Relaxed structures: AgSiP

In AgSiP, every Si atom was replaced by Ge, Sn or Pb. Each began in the structure of AgSiP, and the atoms and the lattice relaxed within its symmetry.

AgSiP (R3m), relaxed in HSE06 (VASP):
{"group": "R3m", "cell": {"a": 3.482, "c": 17.782}, "sites": [["Ag", "3a", 0, 0, 0.0001], ["P", "3a", 0, 0, 0.1374], ["Si", "3a", 0, 0, 0.8631]]}

AgSiP (R3m), relaxed in PBEsol (VASP):
{"group": "R3m", "cell": {"a": 3.443, "c": 17.632}, "sites": [["Ag", "3a", 0, 0, 0.0002], ["P", "3a", 0, 0, 0.1364], ["Si", "3a", 0, 0, 0.8641]]}

AgSiP (R3m), relaxed in LDA (Quantum ESPRESSO):
{"group": "R3m", "cell": {"a": 3.411, "c": 17.469}, "sites": [["Ag", "3a", 0, 0, 0.9998], ["P", "3a", 0, 0, 0.8638], ["Si", "3a", 0, 0, 0.1357]]}

AgSiP (R3m), relaxed in SOGGA (VASP):
{"group": "R3m", "cell": {"a": 3.417, "c": 17.613}, "sites": [["Ag", "3a", 0, 0, 0.0003], ["P", "3a", 0, 0, 0.136], ["Si", "3a", 0, 0, 0.8643]]}

AgGeP (R3m), relaxed in HSE06 (VASP):
{"group": "R3m", "cell": {"a": 3.59, "c": 18.067}, "sites": [["Ag", "3a", 0, 0, 0.0017], ["Ge", "3a", 0, 0, 0.8632], ["P", "3a", 0, 0, 0.1358]]}

AgGeP (R3m), relaxed in PBEsol (VASP):
{"group": "R3m", "cell": {"a": 3.547, "c": 17.892}, "sites": [["Ag", "3a", 0, 0, 0.9982], ["Ge", "3a", 0, 0, 0.136], ["P", "3a", 0, 0, 0.8653]]}

AgGeP (R3m), relaxed in SOGGA (VASP):
{"group": "R3m", "cell": {"a": 3.52, "c": 17.864}, "sites": [["Ag", "3a", 0, 0, 0.0019], ["Ge", "3a", 0, 0, 0.8642], ["P", "3a", 0, 0, 0.1345]]}

AgSnP (R3m), unstable to distortion according to a learned potential, relaxed in PBEsol (VASP):
{"group": "R3m", "cell": {"a": 3.837, "c": 18.671}, "sites": [["Ag", "3a", 0, 0, 0.9952], ["P", "3a", 0, 0, 0.8683], ["Sn", "3a", 0, 0, 0.1358]]}

AgSnP (R3m), unstable to distortion according to a learned potential, relaxed in r2SCAN (VASP):
{"group": "R3m", "cell": {"a": 3.871, "c": 18.786}, "sites": [["Ag", "3a", 0, 0, 0.0047], ["P", "3a", 0, 0, 0.1323], ["Sn", "3a", 0, 0, 0.8636]]}

AgSnP (R3m), unstable to distortion according to a learned potential, relaxed in SOGGA (VASP):
{"group": "R3m", "cell": {"a": 3.807, "c": 18.654}, "sites": [["Ag", "3a", 0, 0, 0.9952], ["P", "3a", 0, 0, 0.8686], ["Sn", "3a", 0, 0, 0.1356]]}

AgPbP (R3m), unstable to distortion according to a learned potential, relaxed in PBEsol (VASP):
{"group": "R3m", "cell": {"a": 3.968, "c": 18.988}, "sites": [["Ag", "3a", 0, 0, 0.9937], ["P", "3a", 0, 0, 0.8699], ["Pb", "3a", 0, 0, 0.1359]]}

AgPbP (R3m), unstable to distortion according to a learned potential, relaxed in r2SCAN (VASP):
{"group": "R3m", "cell": {"a": 4.0, "c": 19.132}, "sites": [["Ag", "3a", 0, 0, 0.9936], ["P", "3a", 0, 0, 0.8695], ["Pb", "3a", 0, 0, 0.1362]]}

AgPbP (R3m), unstable to distortion according to a learned potential, relaxed in LDA (Quantum ESPRESSO):
{"group": "R3m", "cell": {"a": 3.916, "c": 18.777}, "sites": [["Ag", "3a", 0, 0, 0.0061], ["P", "3a", 0, 0, 0.1299], ["Pb", "3a", 0, 0, 0.8645]]}

AgPbP (R3m), unstable to distortion according to a learned potential, relaxed in SOGGA (VASP):
{"group": "R3m", "cell": {"a": 3.934, "c": 18.963}, "sites": [["Ag", "3a", 0, 0, 0.0063], ["P", "3a", 0, 0, 0.1299], ["Pb", "3a", 0, 0, 0.8644]]}

AgGeP (R3m), held on the lattice of AgSiP, relaxed in HSE06 (VASP):
{"group": "R3m", "cell": {"a": 3.482, "c": 17.782}, "sites": [["Ag", "3a", 0, 0, 0.0017], ["Ge", "3a", 0, 0, 0.8639], ["P", "3a", 0, 0, 0.135]]}

AgGeP (R3m), held on the lattice of AgSiP, relaxed in PBEsol (VASP):
{"group": "R3m", "cell": {"a": 3.443, "c": 17.631}, "sites": [["Ag", "3a", 0, 0, 0.0018], ["Ge", "3a", 0, 0, 0.8647], ["P", "3a", 0, 0, 0.1341]]}

AgGeP (R3m), held on the lattice of AgSiP, relaxed in r2SCAN (VASP):
{"group": "R3m", "cell": {"a": 3.477, "c": 17.708}, "sites": [["Ag", "3a", 0, 0, 0.0017], ["Ge", "3a", 0, 0, 0.8641], ["P", "3a", 0, 0, 0.1348]]}

AgGeP (R3m), held on the lattice of AgSiP, relaxed in SOGGA (VASP):
{"group": "R3m", "cell": {"a": 3.417, "c": 17.613}, "sites": [["Ag", "3a", 0, 0, 0.0019], ["Ge", "3a", 0, 0, 0.865], ["P", "3a", 0, 0, 0.1338]]}
